Relaxed structures from a DFT study of Si2H6 adsorbed on Ru(0001) precovered with 1.9 acac per nm²

They can include metastable forms and reference structures, such as a clean host or a free molecule. Learned potentials proposed many of the starting structures, and made any amorphous part.

A slab (C15H27O6Ru100Si2), relaxed in rev-vdW-DF2 with the first 50 atoms held:
150
Lattice="13.5531 0 0 -6.7765 11.7373 0 0 0 25" pbc="T T F"
Ru 0 1.565 6
Ru 2.711 1.565 6
Ru 5.421 1.565 6
Ru 8.132 1.565 6
Ru 10.842 1.565 6
Ru -1.355 3.912 6
Ru 1.355 3.912 6
Ru 4.066 3.912 6
Ru 6.777 3.912 6
Ru 9.487 3.912 6
Ru -2.711 6.26 6
Ru 0 6.26 6
Ru 2.711 6.26 6
Ru 5.421 6.26 6
Ru 8.132 6.26 6
Ru -4.066 8.607 6
Ru -1.355 8.607 6
Ru 1.355 8.607 6
Ru 4.066 8.607 6
Ru 6.776 8.607 6
Ru -5.421 10.955 6
Ru -2.711 10.955 6
Ru 0 10.955 6
Ru 2.711 10.955 6
Ru 5.421 10.955 6
Ru 1.355 0.782 8.138
Ru 4.066 0.782 8.138
Ru 6.777 0.782 8.138
Ru 9.487 0.782 8.138
Ru 12.198 0.782 8.138
Ru 0 3.13 8.138
Ru 2.711 3.13 8.138
Ru 5.421 3.13 8.138
Ru 8.132 3.13 8.138
Ru 10.843 3.13 8.138
Ru -1.355 5.477 8.138
Ru 1.355 5.477 8.138
Ru 4.066 5.477 8.138
Ru 6.777 5.477 8.138
Ru 9.487 5.477 8.138
Ru -2.711 7.825 8.138
Ru 0 7.825 8.138
Ru 2.711 7.825 8.138
Ru 5.421 7.825 8.138
Ru 8.132 7.825 8.138
Ru -4.066 10.172 8.138
Ru -1.355 10.172 8.138
Ru 1.355 10.172 8.138
Ru 4.066 10.172 8.138
Ru 6.777 10.172 8.138
Ru 0.022 1.561 10.246
Ru 1.365 3.929 10.245
Ru 9.472 3.895 10.246
Ru 8.137 1.548 10.306
Ru 2.711 1.564 10.281
Ru 5.418 1.564 10.281
Ru 10.834 1.568 10.253
Ru -1.369 3.924 10.254
Ru 4.072 3.919 10.279
Ru 6.785 3.909 10.273
Ru 2.707 6.248 10.25
Ru -2.692 6.268 10.253
Ru 0.008 6.254 10.278
Ru 5.438 6.26 10.297
Ru 8.122 6.259 10.254
Ru -4.065 8.605 10.271
Ru -1.358 8.615 10.301
Ru 1.341 8.599 10.275
Ru 4.085 8.587 10.264
Ru 6.764 8.612 10.295
Ru 5.425 10.946 10.263
Ru -5.429 10.953 10.273
Ru -2.705 10.952 10.28
Ru -0.007 10.955 10.286
Ru 2.708 10.95 10.266
Ru 4.071 0.784 12.318
Ru 12.203 0.788 12.3
Ru 5.421 3.12 12.314
Ru 10.84 3.147 12.303
Ru -1.366 5.448 12.311
Ru 9.522 5.461 12.278
Ru 5.45 7.844 12.332
Ru 8.171 7.833 12.338
Ru -4.056 10.185 12.309
Ru 1.334 10.159 12.333
Ru 4.042 10.187 12.322
Ru 1.354 0.748 12.366
Ru 9.565 0.735 12.364
Ru 6.743 0.805 12.369
Ru -0.086 3.101 12.364
Ru 2.793 3.07 12.402
Ru 8.15 3.125 12.366
Ru 1.319 5.489 12.439
Ru 4.136 5.464 12.396
Ru 6.819 5.465 12.441
Ru -2.776 7.803 12.364
Ru -0.037 7.8 12.373
Ru 2.729 7.898 12.365
Ru -1.389 10.176 12.424
Ru 6.772 10.177 12.435
H -0.27 2.882 14.014
H 2.867 8.185 14.024
H 2.874 2.856 14.081
Si 1.295 3.831 14.109
H 4.28 5.579 14.091
Si 2.687 6.359 14.128
O -4.171 7.424 14.092
O 3.784 11.372 14.054
H 7.188 1.26 14.225
C 11.845 0.16 14.325
C 9.208 6.032 14.299
O 1.249 0.464 14.396
O 8.074 3.333 14.415
O 1.139 10.24 14.369
C -0.054 10.788 14.433
C 7.764 5.714 14.504
O -0.33 7.77 14.508
C 6.062 10.795 14.493
C -1.259 9.974 14.613
C -6.089 11.011 14.611
C 7.301 4.381 14.67
C 6.683 0.482 14.899
H -4.243 9.915 14.876
H 5.422 3.34 15.019
H 7.169 6.495 14.998
H 5.674 9.882 14.969
H -2.341 5.718 15.063
C -1.04 8.621 15.104
H -2.066 10.506 15.126
H 5.681 0.832 15.167
H 11.097 2.006 15.179
C 10.171 5.463 15.321
C 11.783 1.184 15.438
H 10.076 4.368 15.353
C -5.221 10.047 15.376
C 6.085 4.076 15.509
H 7.873 9.057 15.485
H -0.773 1.596 15.644
H 1.27 3.795 15.606
H 2.691 6.395 15.626
H 5.501 4.975 15.74
H 7.371 0.566 15.761
H 9.943 5.863 16.329
H -2.746 8.225 16.304
H 11.406 0.694 16.355
C -1.649 8.253 16.424
H -5.022 10.48 16.373
H 6.441 3.624 16.452
H -1.297 7.269 16.753
H -1.419 9.018 17.181

A slab (C15H27O6Ru100Si2), relaxed in rev-vdW-DF2 with the first 50 atoms held:
150
Lattice="13.5531 0 0 -6.7765 11.7373 0 0 0 25" pbc="T T F"
Ru 0 1.565 6
Ru 2.711 1.565 6
Ru 5.421 1.565 6
Ru 8.132 1.565 6
Ru 10.842 1.565 6
Ru -1.355 3.912 6
Ru 1.355 3.912 6
Ru 4.066 3.912 6
Ru 6.777 3.912 6
Ru 9.487 3.912 6
Ru -2.711 6.26 6
Ru 0 6.26 6
Ru 2.711 6.26 6
Ru 5.421 6.26 6
Ru 8.132 6.26 6
Ru -4.066 8.607 6
Ru -1.355 8.607 6
Ru 1.355 8.607 6
Ru 4.066 8.607 6
Ru 6.776 8.607 6
Ru -5.421 10.955 6
Ru -2.711 10.955 6
Ru 0 10.955 6
Ru 2.711 10.955 6
Ru 5.421 10.955 6
Ru 1.355 0.782 8.138
Ru 4.066 0.782 8.138
Ru 6.777 0.782 8.138
Ru 9.487 0.782 8.138
Ru 12.198 0.782 8.138
Ru 0 3.13 8.138
Ru 2.711 3.13 8.138
Ru 5.421 3.13 8.138
Ru 8.132 3.13 8.138
Ru 10.843 3.13 8.138
Ru -1.355 5.477 8.138
Ru 1.355 5.477 8.138
Ru 4.066 5.477 8.138
Ru 6.777 5.477 8.138
Ru 9.487 5.477 8.138
Ru -2.711 7.825 8.138
Ru 0 7.825 8.138
Ru 2.711 7.825 8.138
Ru 5.421 7.825 8.138
Ru 8.132 7.825 8.138
Ru -4.066 10.172 8.138
Ru -1.355 10.172 8.138
Ru 1.355 10.172 8.138
Ru 4.066 10.172 8.138
Ru 6.777 10.172 8.138
Ru 2.723 6.26 10.249
Ru 5.403 6.251 10.246
Ru -0.006 1.563 10.269
Ru 2.718 1.571 10.263
Ru 5.428 1.551 10.276
Ru 8.139 1.563 10.277
Ru 10.853 1.572 10.309
Ru -1.351 3.92 10.272
Ru 1.371 3.906 10.274
Ru 4.069 3.913 10.262
Ru 6.774 3.89 10.256
Ru 9.501 3.916 10.287
Ru -2.712 6.257 10.286
Ru -0.003 6.281 10.267
Ru 8.136 6.26 10.283
Ru -4.064 8.604 10.271
Ru -1.359 8.618 10.282
Ru 1.347 8.609 10.279
Ru 4.063 8.606 10.264
Ru 6.785 8.598 10.255
Ru -5.413 10.961 10.259
Ru -2.711 10.956 10.297
Ru 0.001 10.964 10.279
Ru 2.708 10.965 10.276
Ru 5.411 10.957 10.256
Ru 1.317 0.814 12.321
Ru 4.032 0.804 12.34
Ru 9.518 0.767 12.328
Ru 0.029 3.127 12.341
Ru 2.715 3.126 12.311
Ru 5.424 3.131 12.315
Ru 8.139 3.11 12.306
Ru -2.673 7.842 12.326
Ru -0.028 7.849 12.316
Ru 1.386 10.193 12.323
Ru 4.055 10.205 12.313
Ru 6.777 10.172 12.312
Ru 12.238 0.744 12.375
Ru 10.837 3.122 12.428
Ru 6.838 5.415 12.36
Ru -1.354 5.514 12.355
Ru 1.301 5.467 12.363
Ru 9.49 5.484 12.362
Ru 8.139 7.841 12.352
Ru 2.697 7.921 12.408
Ru 5.419 7.904 12.363
Ru -4.084 10.159 12.392
Ru -1.34 10.197 12.376
Ru 6.822 0.819 12.472
Ru 4.066 5.417 12.47
H 7.067 5.42 14.039
H 1.006 5.578 14.03
H 5.489 8.059 14.046
O 0.294 0.375 14.097
Si 2.642 6.251 14.128
Si 5.511 6.259 14.111
H 2.606 8.086 14.093
H 0.532 3.155 14.248
C 7.235 10.737 14.343
O 4.01 1.13 14.433
C -1.587 3.934 14.434
O -1.444 5.246 14.391
O 8.227 8.027 14.374
O -1.03 10.575 14.368
O 9.354 5.316 14.489
C -4.872 10.374 14.486
C -0.07 11.506 14.451
C 6.39 1.197 14.624
C 10.649 3.324 14.629
C -4.466 9.013 14.591
H -2.698 7.753 14.721
H 1.578 10.096 14.712
C 5.059 1.647 14.938
C -0.392 3.154 14.922
H -4.215 11.128 14.94
H 7.183 1.774 15.105
H 10.669 2.351 15.13
C 9.609 4.231 15.072
H 8.747 0.035 15.206
H -0.611 2.11 15.166
H 5.257 10.489 15.198
C 1.171 11.018 15.177
C -3.192 8.588 15.269
H -2.48 9.408 15.401
C 6.309 10.277 15.451
H 2.617 6.255 15.628
H 5.533 6.286 15.612
H 6.424 9.201 15.633
H 3.957 3.271 15.805
H 0.016 3.691 15.798
C 4.861 2.682 16.012
H 5.73 3.347 16.101
H -3.467 8.152 16.247
H 0.881 10.739 16.208
C 8.884 3.942 16.358
H 7.953 4.521 16.412
H 6.564 10.823 16.38
H 8.683 2.866 16.469
H 4.725 2.167 16.98
H 9.528 4.239 17.203

A slab (C15H27O6Ru100Si2), relaxed in rev-vdW-DF2 with the first 50 atoms held:
150
Lattice="13.5531 0 0 -6.7765 11.7373 0 0 0 25" pbc="T T F"
Ru 0 1.565 6
Ru 2.711 1.565 6
Ru 5.421 1.565 6
Ru 8.132 1.565 6
Ru 10.842 1.565 6
Ru -1.355 3.912 6
Ru 1.355 3.912 6
Ru 4.066 3.912 6
Ru 6.777 3.912 6
Ru 9.487 3.912 6
Ru -2.711 6.26 6
Ru 0 6.26 6
Ru 2.711 6.26 6
Ru 5.421 6.26 6
Ru 8.132 6.26 6
Ru -4.066 8.607 6
Ru -1.355 8.607 6
Ru 1.355 8.607 6
Ru 4.066 8.607 6
Ru 6.776 8.607 6
Ru -5.421 10.955 6
Ru -2.711 10.955 6
Ru 0 10.955 6
Ru 2.711 10.955 6
Ru 5.421 10.955 6
Ru 1.355 0.782 8.138
Ru 4.066 0.782 8.138
Ru 6.777 0.782 8.138
Ru 9.487 0.782 8.138
Ru 12.198 0.782 8.138
Ru 0 3.13 8.138
Ru 2.711 3.13 8.138
Ru 5.421 3.13 8.138
Ru 8.132 3.13 8.138
Ru 10.843 3.13 8.138
Ru -1.355 5.477 8.138
Ru 1.355 5.477 8.138
Ru 4.066 5.477 8.138
Ru 6.777 5.477 8.138
Ru 9.487 5.477 8.138
Ru -2.711 7.825 8.138
Ru 0 7.825 8.138
Ru 2.711 7.825 8.138
Ru 5.421 7.825 8.138
Ru 8.132 7.825 8.138
Ru -4.066 10.172 8.138
Ru -1.355 10.172 8.138
Ru 1.355 10.172 8.138
Ru 4.066 10.172 8.138
Ru 6.777 10.172 8.138
Ru 2.704 6.25 10.249
Ru 0.008 1.555 10.268
Ru 2.71 1.554 10.283
Ru 5.418 1.562 10.287
Ru 8.133 1.567 10.276
Ru 10.85 1.561 10.272
Ru -1.361 3.93 10.261
Ru 1.36 3.924 10.251
Ru 4.059 3.909 10.292
Ru 6.776 3.917 10.28
Ru 9.483 3.916 10.28
Ru 8.142 6.25 10.274
Ru -2.718 6.262 10.283
Ru 0.003 6.26 10.267
Ru 5.42 6.266 10.273
Ru -4.064 8.601 10.263
Ru -1.356 8.609 10.277
Ru 1.347 8.607 10.267
Ru 4.081 8.614 10.276
Ru 6.775 8.604 10.267
Ru -5.419 10.959 10.267
Ru -2.704 10.952 10.278
Ru -0.005 10.955 10.286
Ru 2.716 10.953 10.276
Ru 5.413 10.954 10.274
Ru 1.353 0.733 12.314
Ru 6.783 0.789 12.33
Ru 9.501 0.786 12.324
Ru 8.14 3.148 12.333
Ru 10.867 3.146 12.324
Ru -1.347 5.519 12.32
Ru -2.686 7.811 12.321
Ru -0.023 7.804 12.318
Ru 5.47 7.846 12.314
Ru 8.14 7.861 12.307
Ru 1.342 10.148 12.345
Ru 6.81 10.142 12.308
Ru -4.118 10.152 12.318
Ru 4.039 0.748 12.42
Ru 12.231 0.763 12.35
Ru -0.062 3.095 12.357
Ru 2.732 3.083 12.38
Ru 5.415 3.141 12.357
Ru 4.125 5.466 12.374
Ru 6.781 5.515 12.354
Ru 9.516 5.509 12.438
Ru 2.717 7.882 12.361
Ru -1.363 10.138 12.357
Ru 4.104 10.16 12.409
Ru 1.295 5.51 12.475
H -0.151 2.776 14.015
H 2.898 8.071 14.028
H 2.732 2.95 14.085
Si 1.244 3.877 14.131
H 4.304 5.537 14.071
Si 2.718 6.322 14.126
H 5.755 3.658 14.203
H 0.772 10.225 14.196
H 11.036 2.664 14.256
O 9.577 0.626 14.367
O 6.652 0.869 14.374
O 8.331 3.38 14.352
C 9.385 4.178 14.416
O 12.412 0.555 14.495
C 5.476 1.421 14.504
O 6.868 5.825 14.485
O -1.5 10.174 14.474
C 2.887 11.06 14.462
C 4.275 0.629 14.643
C 9.244 5.613 14.648
C 4.174 10.398 14.638
C -2.496 10.935 14.771
C 10.652 3.517 14.9
C 1.647 10.337 14.925
C 5.45 2.854 14.959
H -3.974 9.385 14.971
C 5.328 11.178 15.012
H 3.415 1.132 15.088
H -2.086 4.223 15.096
H -3.452 6.082 15.14
C 7.954 6.119 15.059
H 4.12 9.421 15.124
H 1.85 9.345 15.339
H 4.487 3.159 15.379
C -3.634 10.284 15.513
H 1.215 3.845 15.633
H 2.736 6.361 15.628
H 6.886 9.877 15.615
H 6.279 2.987 15.673
H -4.479 10.964 15.666
H 1.144 10.99 15.655
H 10.399 2.942 15.81
C 6.233 10.636 16.083
C 7.876 6.97 16.297
H 8.688 7.711 16.312
H 6.901 7.469 16.355
H -3.239 9.957 16.492
H 6.866 11.441 16.478
H 5.672 10.149 16.893
H 8.006 6.33 17.186

A slab (C15H27O6Ru100Si2), relaxed in rev-vdW-DF2 with the first 50 atoms held:
150
Lattice="13.5531 0 0 -6.7765 11.7373 0 0 0 30" pbc="T T F"
Ru 0 1.565 6
Ru 2.711 1.565 6
Ru 5.421 1.565 6
Ru 8.132 1.565 6
Ru 10.842 1.565 6
Ru -1.355 3.912 6
Ru 1.355 3.912 6
Ru 4.066 3.912 6
Ru 6.777 3.912 6
Ru 9.487 3.912 6
Ru -2.711 6.26 6
Ru 0 6.26 6
Ru 2.711 6.26 6
Ru 5.421 6.26 6
Ru 8.132 6.26 6
Ru -4.066 8.607 6
Ru -1.355 8.607 6
Ru 1.355 8.607 6
Ru 4.066 8.607 6
Ru 6.776 8.607 6
Ru -5.421 10.955 6
Ru -2.711 10.955 6
Ru 0 10.955 6
Ru 2.711 10.955 6
Ru 5.421 10.955 6
Ru 1.355 0.782 8.138
Ru 4.066 0.782 8.138
Ru 6.777 0.782 8.138
Ru 9.487 0.782 8.138
Ru 12.198 0.782 8.138
Ru 0 3.13 8.138
Ru 2.711 3.13 8.138
Ru 5.421 3.13 8.138
Ru 8.132 3.13 8.138
Ru 10.843 3.13 8.138
Ru -1.355 5.477 8.138
Ru 1.355 5.477 8.138
Ru 4.066 5.477 8.138
Ru 6.777 5.477 8.138
Ru 9.487 5.477 8.138
Ru -2.711 7.825 8.138
Ru 0 7.825 8.138
Ru 2.711 7.825 8.138
Ru 5.421 7.825 8.138
Ru 8.132 7.825 8.138
Ru -4.066 10.172 8.138
Ru -1.355 10.172 8.138
Ru 1.355 10.172 8.138
Ru 4.066 10.172 8.138
Ru 6.777 10.172 8.138
Ru 0.005 1.566 10.243
Ru 4.071 3.9 10.248
Ru 5.426 6.267 10.248
Ru 2.717 1.562 10.273
Ru 5.418 1.559 10.281
Ru 8.136 1.56 10.283
Ru 10.85 1.569 10.265
Ru -1.36 3.905 10.274
Ru 1.354 3.917 10.272
Ru 6.759 3.918 10.263
Ru 9.486 3.915 10.274
Ru -2.704 6.265 10.283
Ru -0.016 6.255 10.289
Ru 2.694 6.27 10.254
Ru 8.117 6.263 10.282
Ru -4.066 8.603 10.275
Ru -1.356 8.606 10.279
Ru 1.349 8.614 10.311
Ru 4.062 8.605 10.276
Ru 6.789 8.613 10.272
Ru -5.426 10.948 10.268
Ru 0.001 10.946 10.286
Ru -2.712 10.951 10.273
Ru 2.699 10.955 10.282
Ru 5.422 10.956 10.268
Ru 1.385 0.764 12.32
Ru 4.014 0.786 12.318
Ru 9.538 0.829 12.344
Ru 2.694 3.117 12.326
Ru 8.121 3.159 12.296
Ru 1.373 5.461 12.311
Ru 4.044 5.467 12.299
Ru 9.457 5.527 12.315
Ru -2.744 7.819 12.328
Ru 8.151 7.846 12.334
Ru 5.384 7.88 12.348
Ru -4.098 10.17 12.329
Ru 4.086 10.192 12.312
Ru 6.789 10.178 12.333
Ru 6.785 0.803 12.355
Ru 12.248 0.752 12.392
Ru 0.062 3.116 12.407
Ru 5.403 3.14 12.376
Ru -1.399 5.445 12.366
Ru 6.773 5.486 12.432
Ru -0.013 7.785 12.379
Ru 2.785 7.811 12.369
Ru -1.387 10.161 12.351
Ru 1.378 10.175 12.415
Ru 10.761 3.157 12.467
O 10.296 1.797 14.109
O -1.901 4.233 14.07
O 4.226 7.452 14.105
H 6.399 1.282 14.193
C 4.457 6.068 14.311
C 11.536 1.199 14.367
O 5.689 3.404 14.388
C -0.748 3.506 14.376
O -1.178 10.293 14.391
C 0.033 10.802 14.44
C -0.842 2.056 14.459
C 5.915 5.802 14.475
O 0.269 7.757 14.5
C 6.456 4.487 14.571
C 1.215 9.96 14.608
C 6.913 0.504 14.866
H 8.341 3.427 14.861
H 0.003 1.593 14.976
H 6.495 6.604 14.951
H 4.013 10.991 14.954
H 7.936 0.83 15.088
H 0.275 5.253 15.103
C 0.996 8.601 15.087
H 2.031 10.472 15.126
H 2.502 5.715 15.152
C 11.45 0.046 15.344
C 7.742 4.235 15.324
C 0.107 4.208 15.404
H 3.673 4.385 15.397
H 8.369 5.135 15.386
C 3.552 5.477 15.369
H 1.075 3.703 15.523
H 5.663 11.337 15.509
H 6.262 0.643 15.748
H 2.743 8.188 16.217
H 11.046 0.401 16.311
H 7.488 3.898 16.346
H -0.419 4.213 16.378
H 3.811 5.887 16.365
C 1.651 8.218 16.381
H 1.309 7.233 16.719
H 1.454 8.978 17.151
H 0.97 11.158 18.727
H -0.774 9.541 19.169
Si 0.201 10.472 19.812
H 2.422 8.278 20.42
H -0.553 11.506 20.58
Si 1.661 9.291 21.212
H 2.636 10.222 21.852
H 0.899 8.584 22.283

A slab (C15H27O6Ru100Si2), relaxed in rev-vdW-DF2 with the first 50 atoms held:
150
Lattice="13.5531 0 0 -6.7765 11.7373 0 0 0 30" pbc="T T F"
Ru 0 1.565 6
Ru 2.711 1.565 6
Ru 5.421 1.565 6
Ru 8.132 1.565 6
Ru 10.842 1.565 6
Ru -1.355 3.912 6
Ru 1.355 3.912 6
Ru 4.066 3.912 6
Ru 6.777 3.912 6
Ru 9.487 3.912 6
Ru -2.711 6.26 6
Ru 0 6.26 6
Ru 2.711 6.26 6
Ru 5.421 6.26 6
Ru 8.132 6.26 6
Ru -4.066 8.607 6
Ru -1.355 8.607 6
Ru 1.355 8.607 6
Ru 4.066 8.607 6
Ru 6.776 8.607 6
Ru -5.421 10.955 6
Ru -2.711 10.955 6
Ru 0 10.955 6
Ru 2.711 10.955 6
Ru 5.421 10.955 6
Ru 1.355 0.782 8.138
Ru 4.066 0.782 8.138
Ru 6.777 0.782 8.138
Ru 9.487 0.782 8.138
Ru 12.198 0.782 8.138
Ru 0 3.13 8.138
Ru 2.711 3.13 8.138
Ru 5.421 3.13 8.138
Ru 8.132 3.13 8.138
Ru 10.843 3.13 8.138
Ru -1.355 5.477 8.138
Ru 1.355 5.477 8.138
Ru 4.066 5.477 8.138
Ru 6.777 5.477 8.138
Ru 9.487 5.477 8.138
Ru -2.711 7.825 8.138
Ru 0 7.825 8.138
Ru 2.711 7.825 8.138
Ru 5.421 7.825 8.138
Ru 8.132 7.825 8.138
Ru -4.066 10.172 8.138
Ru -1.355 10.172 8.138
Ru 1.355 10.172 8.138
Ru 4.066 10.172 8.138
Ru 6.777 10.172 8.138
Ru -4.061 8.611 10.24
Ru 0.003 1.552 10.258
Ru 2.698 1.566 10.273
Ru 5.414 1.576 10.275
Ru 8.133 1.574 10.272
Ru 10.829 1.562 10.263
Ru -1.363 3.924 10.259
Ru 1.349 3.905 10.277
Ru 4.058 3.917 10.285
Ru 6.771 3.91 10.282
Ru 9.488 3.909 10.278
Ru 5.413 6.246 10.275
Ru -2.723 6.256 10.253
Ru 0 6.267 10.281
Ru 2.702 6.254 10.285
Ru 8.12 6.256 10.275
Ru -1.35 8.599 10.271
Ru 1.358 8.613 10.272
Ru 4.067 8.591 10.253
Ru 6.79 8.613 10.261
Ru -5.423 10.941 10.275
Ru 5.418 10.943 10.292
Ru -2.72 10.966 10.265
Ru -0.004 10.96 10.276
Ru 2.692 10.951 10.269
Ru 4.078 0.812 12.326
Ru 6.717 0.83 12.321
Ru 12.166 0.793 12.297
Ru -0.004 3.114 12.338
Ru 2.728 3.112 12.333
Ru 8.097 3.134 12.331
Ru 6.774 5.447 12.326
Ru 4.062 5.483 12.34
Ru 9.522 5.478 12.347
Ru 5.462 7.839 12.343
Ru -2.69 7.857 12.3
Ru -1.408 10.2 12.312
Ru 1.325 0.76 12.363
Ru 9.436 0.77 12.36
Ru 5.404 3.145 12.35
Ru 10.842 3.105 12.391
Ru 1.319 5.45 12.361
Ru -1.362 5.557 12.431
Ru 2.737 7.781 12.408
Ru 8.178 7.802 12.373
Ru 0.003 7.907 12.364
Ru -4.015 10.166 12.408
Ru 4.036 10.179 12.359
Ru 1.274 10.245 12.47
Ru 6.712 10.189 12.463
O -0.01 5.145 14.079
O -2.835 5.281 14.126
O 6.273 8.839 14.09
O 0.804 8.92 14.084
O -5.942 11.289 14.083
O 2.186 11.338 14.089
C -0.151 3.794 14.372
C 10.772 3.941 14.438
C 7.505 8.245 14.364
C 2.02 8.307 14.385
C 3.216 9.137 14.425
C -4.788 10.558 14.383
C 3.331 10.582 14.356
C -1.511 3.268 14.496
C -4.878 9.108 14.465
H 8.674 3.772 14.924
H 4.07 8.659 14.911
H 3.116 0.543 15.042
H 11.274 0.53 14.997
H 12.011 2.299 14.999
H 1.893 3.535 15.027
H 6.648 6.368 15.005
H -4.028 8.64 14.973
C 9.653 3.47 15.337
H 1.074 6.576 15.27
C 7.404 7.097 15.345
C 4.27 11.246 15.335
C 0.873 3.28 15.359
H 8.368 6.58 15.445
H 5.211 10.687 15.417
C -3.898 11.259 15.385
H 0.803 2.188 15.463
H 9.655 2.378 15.453
H 2.836 6.679 15.542
C 1.906 7.26 15.47
H -2.956 10.715 15.532
H 0.706 3.745 16.348
H 9.76 3.938 16.333
H 7.094 7.478 16.336
H 3.793 11.31 16.33
H 1.727 7.765 16.437
H -4.424 11.33 16.355
H 0.435 0.742 18.205
H 2.046 2.536 18.44
H -3.062 11.013 18.76
Si 1.38 1.406 19.154
Si -3.799 11.605 19.917
H 0.596 1.959 20.297
H -4.463 10.501 20.674
H 3.956 0.544 20.819
